Relaxed crystal structures

Eu2Ge (Pnma), relaxed in PBE:
{"group": "Pnma", "cell": {"a": 7.729, "b": 4.912, "c": 9.437}, "sites": [["Eu", "4c", 0.0254, 0.25, 0.1773], ["Eu", "4c", 0.1507, 0.25, 0.5755], ["Ge", "4c", 0.2468, 0.25, 0.8903]]}

EuGe (Cmcm), relaxed in PBE:
{"group": "Cmcm", "cell": {"a": 4.608, "b": 11.169, "c": 4.084}, "sites": [["Eu", "4c", 0, 0.1389, 0.25], ["Ge", "4c", 0, 0.426, 0.25]]}

EuGe (Pnma), relaxed in PBE:
{"group": "Pnma", "cell": {"a": 8.525, "b": 4.078, "c": 6.013}, "sites": [["Eu", "4c", 0.1805, 0.25, 0.1123], ["Ge", "4c", 0.0353, 0.25, 0.6267]]}

Eu3Ge2 (P4/mbm), relaxed in PBE:
{"group": "P4/mbm", "cell": {"a": 7.924, "c": 4.532}, "sites": [["Eu", "2a", 0, 0, 0], ["Eu", "4h", 0.1706, 0.6706, 0.5], ["Ge", "4g", 0.3831, 0.8831, 0]]}

Eu3Ge4 (Immm), relaxed in PBE:
{"group": "Immm", "cell": {"a": 4.545, "b": 18.814, "c": 4.112}, "sites": [["Eu", "2b", 0, 0.5, 0.5], ["Eu", "4g", 0, 0.317, 0], ["Ge", "4g", 0, 0.1496, 0], ["Ge", "4h", 0, 0.0676, 0.5]]}

Eu3Ge5 (Cmcm), relaxed in PBE:
{"group": "Cmcm", "cell": {"a": 9.695, "b": 7.879, "c": 9.749}, "sites": [["Eu", "4c", 0, 0.6498, 0.25], ["Eu", "8e", 0.2053, 0, 0], ["Ge", "4c", 0, 0.0477, 0.25], ["Ge", "8f", 0, 0.3081, 0.0572], ["Ge", "8g", 0.1949, 0.287, 0.25]]}

EuGe (P21/c), relaxed in PBE:
{"group": "P2_1/c", "cell": {"a": 6.078, "b": 6.186, "c": 11.74, "beta": 109.18}, "sites": [["Eu", "4e", 0.2093, 0.4122, 0.3154], ["Eu", "4e", 0.2484, 0.6762, 0.0269], ["Ge", "4e", 0.325, 0.9154, 0.2841], ["Ge", "4e", 0.302, 0.1778, 0.1007]]}

EuGe (P4/mmm), relaxed in PBE:
{"group": "P4/mmm", "cell": {"a": 3.444, "c": 4.199}, "sites": [["Eu", "1a", 0, 0, 0], ["Ge", "1d", 0.5, 0.5, 0.5]]}
